Relaxed structures: RbTlS

In RbTlS, every Rb atom was replaced by Li, Na or K. Each began in the structure of RbTlS, and the atoms and the lattice relaxed within its symmetry.

RbTlS (P3m1), relaxed in SCAN+rVV10 (VASP):
{"group": "P3m1", "cell": {"a": 4.294, "c": 6.238}, "sites": [["Rb", "1b", "1/3", "2/3", 0.0144], ["S", "1a", 0, 0, 0.6941], ["Tl", "1c", "2/3", "1/3", 0.4674]]}

RbTlS (P3m1), relaxed in PBEsol+D3(BJ) (SIESTA):
{"group": "P3m1", "cell": {"a": 4.214, "c": 6.163}, "sites": [["Rb", "1b", "1/3", "2/3", 0.0146], ["S", "1a", 0, 0, 0.6976], ["Tl", "1c", "2/3", "1/3", 0.4637]]}

LiTlS (P3m1), relaxed in PBEsol (Quantum ESPRESSO):
{"group": "P3m1", "cell": {"a": 3.941, "c": 5.055}, "sites": [["Li", "1b", "1/3", "2/3", 0.9331], ["S", "1a", 0, 0, 0.7995], ["Tl", "1c", "2/3", "1/3", 0.4432]]}

LiTlS (P3m1), relaxed in LDA (GPAW):
{"group": "P3m1", "cell": {"a": 3.865, "c": 4.963}, "sites": [["Li", "1b", "1/3", "2/3", 0.9472], ["S", "1a", 0, 0, 0.7906], ["Tl", "1c", "2/3", "1/3", 0.4381]]}

LiTlS (P3m1), relaxed in SCAN+rVV10 (VASP):
{"group": "P3m1", "cell": {"a": 3.959, "c": 5.11}, "sites": [["Li", "1b", "1/3", "2/3", 0.9249], ["S", "1a", 0, 0, 0.8047], ["Tl", "1c", "2/3", "1/3", 0.4463]]}

NaTlS (P3m1), relaxed in LDA (GPAW):
{"group": "P3m1", "cell": {"a": 3.937, "c": 5.507}, "sites": [["Na", "1b", "1/3", "2/3", 0.9965], ["S", "1a", 0, 0, 0.73], ["Tl", "1c", "2/3", "1/3", 0.4494]]}

NaTlS (P3m1), relaxed in SCAN+rVV10 (VASP):
{"group": "P3m1", "cell": {"a": 4.042, "c": 5.512}, "sites": [["Na", "1b", "1/3", "2/3", 0.9895], ["S", "1a", 0, 0, 0.7371], ["Tl", "1c", "2/3", "1/3", 0.4493]]}

NaTlS (P3m1), relaxed in PBEsol+D3(BJ) (SIESTA):
{"group": "P3m1", "cell": {"a": 3.998, "c": 5.405}, "sites": [["Na", "1b", "1/3", "2/3", 0.9979], ["S", "1a", 0, 0, 0.7355], ["Tl", "1c", "2/3", "1/3", 0.4425]]}

KTlS (P3m1), relaxed in PBEsol (Quantum ESPRESSO):
{"group": "P3m1", "cell": {"a": 4.184, "c": 6.067}, "sites": [["K", "1b", "1/3", "2/3", 0.0054], ["S", "1a", 0, 0, 0.7049], ["Tl", "1c", "2/3", "1/3", 0.4657]]}

KTlS (P3m1), relaxed in LDA (GPAW):
{"group": "P3m1", "cell": {"a": 4.09, "c": 5.958}, "sites": [["K", "1b", "1/3", "2/3", 0.0106], ["S", "1a", 0, 0, 0.7038], ["Tl", "1c", "2/3", "1/3", 0.4615]]}

KTlS (P3m1), relaxed in SCAN+rVV10 (VASP):
{"group": "P3m1", "cell": {"a": 4.211, "c": 6.014}, "sites": [["K", "1b", "1/3", "2/3", 0.0101], ["S", "1a", 0, 0, 0.704], ["Tl", "1c", "2/3", "1/3", 0.4619]]}

KTlS (P3m1), relaxed in PBEsol+D3(BJ) (SIESTA):
{"group": "P3m1", "cell": {"a": 4.143, "c": 5.93}, "sites": [["K", "1b", "1/3", "2/3", 0.0112], ["S", "1a", 0, 0, 0.7072], ["Tl", "1c", "2/3", "1/3", 0.4576]]}

KTlS (P3m1), held on the lattice of RbTlS, relaxed in SCAN+rVV10 (VASP):
{"group": "P3m1", "cell": {"a": 4.295, "c": 6.238}, "sites": [["K", "1b", "1/3", "2/3", 0.9991], ["S", "1a", 0, 0, 0.7058], ["Tl", "1c", "2/3", "1/3", 0.471]]}

KTlS (P3m1), held on the lattice of RbTlS, relaxed in PBEsol+D3(BJ) (SIESTA):
{"group": "P3m1", "cell": {"a": 4.214, "c": 6.163}, "sites": [["K", "1b", "1/3", "2/3", 0.002], ["S", "1a", 0, 0, 0.7075], ["Tl", "1c", "2/3", "1/3", 0.4663]]}
